Relaxed crystal structures

RaSnO3 (P63/mmc), relaxed in r2SCAN:
{"group": "P6_3/mmc", "cell": {"a": 6.003, "c": 10.037}, "sites": [["Ra", "2a", 0, 0, 0], ["Ra", "2c", "1/3", "2/3", 0.25], ["Sn", "4f", "1/3", "2/3", 0.6108], ["O", "6g", 0.5, 0, 0], ["O", "6h", 0.8176, 0.6352, 0.25]]}

BaSnO3 (P63/mmc), relaxed in r2SCAN:
{"group": "P6_3/mmc", "cell": {"a": 5.91, "c": 9.982}, "sites": [["Ba", "2a", 0, 0, 0], ["Ba", "2c", "1/3", "2/3", 0.25], ["Sn", "4f", "1/3", "2/3", 0.6113], ["O", "6g", 0.5, 0, 0], ["O", "6h", 0.8204, 0.6408, 0.25]]}

RaSnO3 (P63/mmc), relaxed in r2SCAN:
{"group": "P6_3/mmc", "cell": {"a": 5.987, "c": 14.7}, "sites": [["Ra", "2b", 0, 0, 0.25], ["Ra", "4f", "1/3", "2/3", 0.0981], ["Sn", "2a", 0, 0, 0], ["Sn", "4f", "1/3", "2/3", 0.847], ["O", "6h", 0.5161, 0.0322, 0.25], ["O", "12k", 0.8356, 0.6712, 0.0805]]}

RaSnO3 (P63/mmc), relaxed in r2SCAN:
{"group": "P6_3/mmc", "cell": {"a": 5.96, "c": 19.574}, "sites": [["Ra", "2a", 0, 0, 0], ["Ra", "4f", "1/3", "2/3", 0.1334], ["Ra", "2d", "1/3", "2/3", 0.75], ["Sn", "4e", 0, 0, 0.1776], ["Sn", "4f", "1/3", "2/3", 0.559], ["O", "6g", 0.5, 0, 0], ["O", "12k", 0.8308, 0.6616, 0.1221], ["O", "6h", 0.1512, 0.3024, 0.25]]}
